Relaxed surfaces of Pd2Al3 (P-3m1)

Miller indices refer to the conventional cell with roughly a = 4.2 Å, c = 5.2 Å. A slab's termination, or an adsorbate's site, needn't be the most stable one. Unless it was free, the lattice is the bulk crystal's, which may come from another functional.

A (01-11) slab (15 Al and 10 Pd atoms), relaxed in r2SCAN:
25
Lattice="4.2189 0 0 -2.1094 6.3206 0 0 0 28.0687" pbc="T T F"
Al 2.109 3.687 7.526
Pd 0 5.043 7.687
Al 0 0.151 7.923
Pd 2.109 1.431 8.604
Al 0 2.889 9.017
Al 0 5.581 10.147
Pd 0 0.758 10.535
Al 2.109 2.149 11.018
Pd 0 3.499 11.587
Al 2.109 5.022 11.993
Al 0 1.323 13.092
Pd 2.109 2.852 13.5
Al 0 4.224 14.034
Pd 2.109 5.596 14.569
Al 2.109 0.804 14.977
Al 2.109 3.426 16.076
Pd 0 4.949 16.481
Al 2.109 6.299 17.051
Pd 2.109 1.37 17.534
Al 0 2.867 17.921
Al 0 5.559 19.051
Pd 0 0.697 19.464
Al 2.109 1.977 20.145
Pd 0 3.405 20.382
Al 2.109 4.761 20.542

A (11-20) slab (18 Al and 12 Pd atoms), relaxed in r2SCAN:
30
Lattice="5.1576 0 0 0 7.3073 0 0 0 24.8272" pbc="T T F"
Al 0 3.654 7.134
Al 3.338 1.146 7.216
Pd 0.788 1.237 7.212
Pd 4.369 6.07 7.212
Al 1.819 6.162 7.216
Al 0 0 9.249
Al 1.821 2.434 9.22
Al 3.336 4.874 9.22
Pd 4.334 2.454 9.302
Pd 0.823 4.854 9.302
Pd 0.813 1.219 11.359
Al 3.324 1.218 11.361
Al 0 3.654 11.375
Al 1.834 6.089 11.361
Pd 4.345 6.089 11.359
Al 0 0 13.452
Al 1.834 2.435 13.466
Pd 4.345 2.435 13.468
Pd 0.813 4.872 13.468
Al 3.324 4.872 13.466
Pd 0.823 1.2 15.525
Pd 4.334 6.107 15.525
Al 3.336 1.22 15.607
Al 0 3.654 15.579
Al 1.821 6.087 15.607
Pd 4.369 2.416 17.615
Al 1.819 2.508 17.612
Al 3.338 4.799 17.612
Pd 0.788 4.891 17.615
Al 0 0 17.693

A (10-10) slab (12 Al and 8 Pd atoms), relaxed in r2SCAN with the first 7 atoms held:
20
Lattice="4.2189 0 0 0 5.1576 0 0 0 27.6767" pbc="T T F"
Pd 0 0.811 12.012
Al 0 3.331 12.012
Al 2.109 1.827 13.229
Pd 2.109 4.347 13.229
Al 0 0 14.447
Pd 2.109 0.811 15.665
Al 2.109 3.331 15.665
Al 0 0.394 7.21
Pd 2.109 0.755 8.299
Al 2.109 3.273 8.472
Pd 0 4.327 9.549
Al 0 1.815 9.648
Al 2.109 0.003 10.77
Al 0 1.832 16.922
Pd 0 4.343 16.87
Al 2.109 5.128 18.068
Pd 0 0.844 19.322
Al 0 3.39 19.376
Al 2.109 1.833 20.255
Pd 2.109 4.339 20.376

A (0001) slab (9 Al and 6 Pd atoms), relaxed in r2SCAN:
15
Lattice="4.2189 0 0 -2.1094 3.6537 0 0 0 28.2485" pbc="T T F"
Al 0 2.436 7.235
Pd 2.109 1.218 8.104
Al 0 0 8.86
Pd 0 2.436 9.809
Al 2.109 1.218 10.756
Al 0 2.436 12.301
Pd 2.109 1.218 13.314
Al 0 0 14.124
Pd 0 2.436 14.934
Al 2.109 1.218 15.948
Al 0 2.436 17.492
Pd 2.109 1.218 18.439
Al 0 0 19.388
Pd 0 2.436 20.144
Al 2.109 1.218 21.013
